Relaxed structures from a DFT study of these cases:
- the reaction Cu* + Cl* + HI(g) → CuI* + HCl(g) at a top Cu atom (originally bonded to 4 Cl) on CuCl2(001)
- the reaction CuI* + Cl* → Cu vacancy + CuClI(g) at a top Cu atom (originally bonded to 4 Cl) on CuCl2(001)
- the reaction Cu* + 2 Cl* → Cu vacancy + CuCl2(g) at a top Cu atom (originally bonded to 4 Cl) on CuCl2(001)
- the reaction Cu* + 2 Cl* + HI(g) → Cu vacancy + CuClI(g) + HCl(g) at a top Cu atom (originally bonded to 4 Cl) on CuCl2(001)
- the etch reaction CuCl2(s) + HI(g) → CuClI(g) + HCl(g) of bulk CuCl2 (C2/m)
- a top Cu atom (originally bonded to 4 Cl) carrying 1 I (the surface has 1 Cl fewer) on CuCl2(001)

They can include metastable forms and reference structures, such as a clean host or a free molecule. Learned potentials proposed many of the starting structures, and made any amorphous part.

A slab (59 Cl, 30 Cu and 1 I atoms, net moment 30 μB), relaxed in r2SCAN+rVV10 with the first 30 atoms held:
90
Lattice="13.0369 0 0 -2.5868 12.7777 0 0 0 27.5" pbc="T T F"
Cl 9.778 0.508 6
Cl 6.129 1.36 6
Cl 2.48 2.212 6.001
Cl 11.868 3.064 6
Cl 8.219 3.916 6
Cl 4.57 4.767 6.001
Cl 0.921 5.619 6
Cl 10.309 6.471 6
Cl 6.66 7.323 6.001
Cl 3.011 8.175 6
Cl -0.638 9.027 6
Cl 8.75 9.879 6
Cl 5.101 10.73 6
Cl 1.452 11.582 6
Cl -2.197 12.434 6.001
Cu 4.473 0.582 7.36
Cu 0.824 1.434 7.36
Cu 10.212 2.286 7.36
Cu 6.563 3.138 7.36
Cu 2.914 3.989 7.36
Cu -0.735 4.841 7.36
Cu 8.653 5.693 7.36
Cu 5.004 6.545 7.36
Cu 1.355 7.397 7.36
Cu 10.743 8.249 7.36
Cu 7.094 9.1 7.36
Cu 3.445 9.952 7.36
Cu -0.204 10.804 7.36
Cu 9.184 11.656 7.36
Cu 5.535 12.508 7.36
Cl 12.211 0.652 8.726
Cl 8.559 1.507 8.722
Cl 4.913 2.356 8.723
Cl 1.264 3.206 8.725
Cl 10.651 4.059 8.724
Cl 7 4.916 8.725
Cl 3.353 5.761 8.726
Cl -0.296 6.614 8.724
Cl 9.106 7.455 8.716
Cl 5.416 8.33 8.701
Cl 1.79 9.172 8.722
Cl -1.861 10.023 8.725
Cl 7.516 10.898 8.701
Cl 3.882 11.728 8.723
Cl 0.235 12.577 8.723
I 7.497 8.77 11.539
Cl 4.839 0.283 11.821
Cl 10.595 1.976 11.837
Cl 6.931 2.832 11.824
Cl -0.35 4.526 11.84
Cl 9.068 5.336 11.845
Cl 1.735 7.082 11.837
Cl 11.174 7.912 11.845
Cl 3.788 9.659 11.82
Cl 0.169 10.503 11.824
Cl 5.892 12.229 11.818
Cl 1.2 1.146 11.864
Cl 3.271 3.676 11.863
Cl 5.322 6.183 11.872
Cl 9.602 11.415 11.872
Cu 8.936 1.202 13.198
Cu 5.281 2.051 13.189
Cu 1.628 2.909 13.234
Cu 11.023 3.754 13.194
Cu 7.392 4.583 13.204
Cu 0.077 6.311 13.195
Cu 9.493 7.138 13.198
Cu 5.745 7.964 13.227
Cu 2.163 8.861 13.198
Cu -1.456 9.705 13.204
Cu 7.94 10.647 13.226
Cu 4.254 11.425 13.185
Cu 0.606 12.276 13.189
Cu 12.594 0.384 13.251
Cu 3.691 5.439 13.251
Cl 6.267 9.776 14.511
Cl 2.607 10.642 14.55
Cl 7.278 0.417 14.552
Cl 3.639 1.263 14.56
Cl -0.017 2.148 14.605
Cl 9.37 2.976 14.561
Cl 5.729 3.814 14.563
Cl 2.047 4.671 14.607
Cl 11.461 5.528 14.558
Cl 7.829 6.361 14.556
Cl 4.104 7.218 14.617
Cl 0.511 8.086 14.562
Cl 9.924 8.923 14.556
Cl -1.033 11.488 14.563
Cl 8.345 12.404 14.617

A slab (59 Cl, 30 Cu and 1 I atoms, net moment 30 μB), relaxed in r2SCAN+rVV10 with the first 30 atoms held:
90
Lattice="13.0369 0 0 -2.5868 12.7777 0 0 0 27.5" pbc="T T F"
Cl 9.778 0.508 6
Cl 6.129 1.36 6
Cl 2.48 2.212 6.001
Cl 11.868 3.064 6
Cl 8.219 3.916 6
Cl 4.57 4.767 6.001
Cl 0.921 5.619 6
Cl 10.309 6.471 6
Cl 6.66 7.323 6.001
Cl 3.011 8.175 6
Cl -0.638 9.027 6
Cl 8.75 9.879 6
Cl 5.101 10.73 6
Cl 1.452 11.582 6
Cl -2.197 12.434 6.001
Cu 4.473 0.582 7.36
Cu 0.824 1.434 7.36
Cu 10.212 2.286 7.36
Cu 6.563 3.138 7.36
Cu 2.914 3.989 7.36
Cu -0.735 4.841 7.36
Cu 8.653 5.693 7.36
Cu 5.004 6.545 7.36
Cu 1.355 7.397 7.36
Cu 10.743 8.249 7.36
Cu 7.094 9.1 7.36
Cu 3.445 9.952 7.36
Cu -0.204 10.804 7.36
Cu 9.184 11.656 7.36
Cu 5.535 12.508 7.36
Cl 12.209 0.651 8.724
Cl 8.562 1.504 8.725
Cl 4.91 2.359 8.722
Cl 1.264 3.208 8.724
Cl 10.652 4.059 8.724
Cl 7.002 4.911 8.723
Cl 3.351 5.769 8.725
Cl -0.296 6.614 8.725
Cl 9.092 7.466 8.723
Cl 5.456 8.308 8.716
Cl 1.767 9.182 8.701
Cl -1.859 10.024 8.722
Cl 7.527 10.875 8.725
Cl 3.867 11.75 8.701
Cl 0.233 12.579 8.723
I 3.849 9.622 11.54
Cl 4.83 0.304 11.818
Cl 1.189 1.136 11.823
Cl 6.945 2.829 11.839
Cl 3.283 3.683 11.824
Cl 9.039 5.377 11.84
Cl 5.42 6.189 11.846
Cl 11.122 7.935 11.838
Cl 7.525 8.764 11.847
Cl 0.14 10.51 11.82
Cl 9.558 11.355 11.824
Cl 10.589 1.998 11.865
Cl -0.379 4.53 11.866
Cl 1.674 7.035 11.87
Cl 5.954 12.268 11.872
Cu 12.58 0.349 13.189
Cu 5.286 2.053 13.199
Cu 1.633 2.905 13.19
Cu 11.014 3.761 13.234
Cu 7.375 4.607 13.196
Cu 3.743 5.434 13.205
Cu 9.464 7.162 13.196
Cu 5.844 7.99 13.2
Cu 2.093 8.817 13.224
Cu -1.486 9.714 13.199
Cu 7.933 10.558 13.205
Cu 4.291 11.501 13.225
Cu 0.606 12.276 13.186
Cu 8.945 1.237 13.253
Cu 0.043 6.294 13.252
Cl 2.619 10.628 14.509
Cl 7.282 0.478 14.618
Cl 3.629 1.268 14.553
Cl -0.009 2.115 14.558
Cl 9.371 3.001 14.608
Cl 5.721 3.827 14.561
Cl 2.079 4.667 14.564
Cl 11.436 5.523 14.605
Cl 7.812 6.381 14.561
Cl 4.181 7.213 14.557
Cl 0.454 8.073 14.619
Cl 9.9 8.938 14.562
Cl 6.276 9.775 14.556
Cl -1.043 11.494 14.551
Cl 8.355 12.34 14.565

A slab (59 Cl, 30 Cu and 1 I atoms, net moment 30 μB), relaxed in r2SCAN+rVV10 with the first 30 atoms held:
90
Lattice="13.0369 0 0 -2.5868 12.7777 0 0 0 27.5" pbc="T T F"
Cl 9.778 0.508 6
Cl 6.129 1.36 6
Cl 2.48 2.212 6.001
Cl 11.868 3.064 6
Cl 8.219 3.916 6
Cl 4.57 4.767 6.001
Cl 0.921 5.619 6
Cl 10.309 6.471 6
Cl 6.66 7.323 6.001
Cl 3.011 8.175 6
Cl -0.638 9.027 6
Cl 8.75 9.879 6
Cl 5.101 10.73 6
Cl 1.452 11.582 6
Cl -2.197 12.434 6.001
Cu 4.473 0.582 7.36
Cu 0.824 1.434 7.36
Cu 10.212 2.286 7.36
Cu 6.563 3.138 7.36
Cu 2.914 3.989 7.36
Cu -0.735 4.841 7.36
Cu 8.653 5.693 7.36
Cu 5.004 6.545 7.36
Cu 1.355 7.397 7.36
Cu 10.743 8.249 7.36
Cu 7.094 9.1 7.36
Cu 3.445 9.952 7.36
Cu -0.204 10.804 7.36
Cu 9.184 11.656 7.36
Cu 5.535 12.508 7.36
Cl 12.201 0.659 8.716
Cl 8.554 1.509 8.717
Cl 4.906 2.36 8.718
Cl 1.257 3.213 8.717
Cl 10.644 4.065 8.717
Cl 6.995 4.917 8.719
Cl 3.352 5.765 8.723
Cl -0.3 6.619 8.719
Cl 9.087 7.471 8.718
Cl 5.441 8.319 8.723
Cl 1.791 9.172 8.721
Cl -1.86 10.027 8.717
Cl 7.526 10.879 8.717
Cl 3.879 11.728 8.719
Cl 0.229 12.582 8.717
Cl 4.859 0.267 11.73
Cl 1.211 1.112 11.703
Cl 10.587 1.979 11.72
Cl 6.937 2.839 11.74
Cl -0.355 4.537 11.736
Cl 9.022 5.384 11.739
Cl 11.127 7.933 11.73
Cl 0.187 10.484 11.73
Cl 9.58 11.339 11.701
Cl 5.91 12.195 11.735
Cl 3.305 3.661 11.758
Cl 1.756 7.077 11.788
Cl 7.492 8.784 11.758
Cl 3.836 9.625 11.792
Cl 5.34 6.27 11.921
Cu 12.594 0.336 13.056
Cu 8.943 1.193 13.091
Cu 5.287 2.043 13.093
Cu 1.631 2.87 13.08
Cu 11.03 3.746 13.089
Cu 7.389 4.595 13.119
Cu 0.063 6.317 13.1
Cu 9.473 7.159 13.093
Cu 2.148 8.88 13.124
Cu -1.478 9.715 13.084
Cu 7.937 10.583 13.077
Cu 4.249 11.436 13.101
Cu 0.612 12.269 13.085
Cu 3.707 5.384 13.226
Cu 5.887 8.045 13.226
Cl -0.031 2.1 14.429
Cl -1.056 11.501 14.438
Cl 8.362 12.363 14.431
Cl 7.289 0.423 14.46
Cl 3.628 1.264 14.451
Cl 9.383 2.965 14.454
Cl 5.763 3.773 14.495
Cl 2.008 4.603 14.496
Cl 11.459 5.52 14.456
Cl 7.869 6.354 14.496
Cl 0.46 8.111 14.461
Cl 9.908 8.941 14.45
Cl 6.314 9.866 14.494
Cl 2.568 10.689 14.458
I 4.174 7.225 14.998

A molecule (1 Cl, 1 Cu and 1 I atoms, net moment 1 μB), relaxed in r2SCAN+rVV10:
3
pbc="F F F"
Cu -0.05 0.019 0.083
Cl -1.087 0.397 1.806
I 1.137 -0.416 -1.889
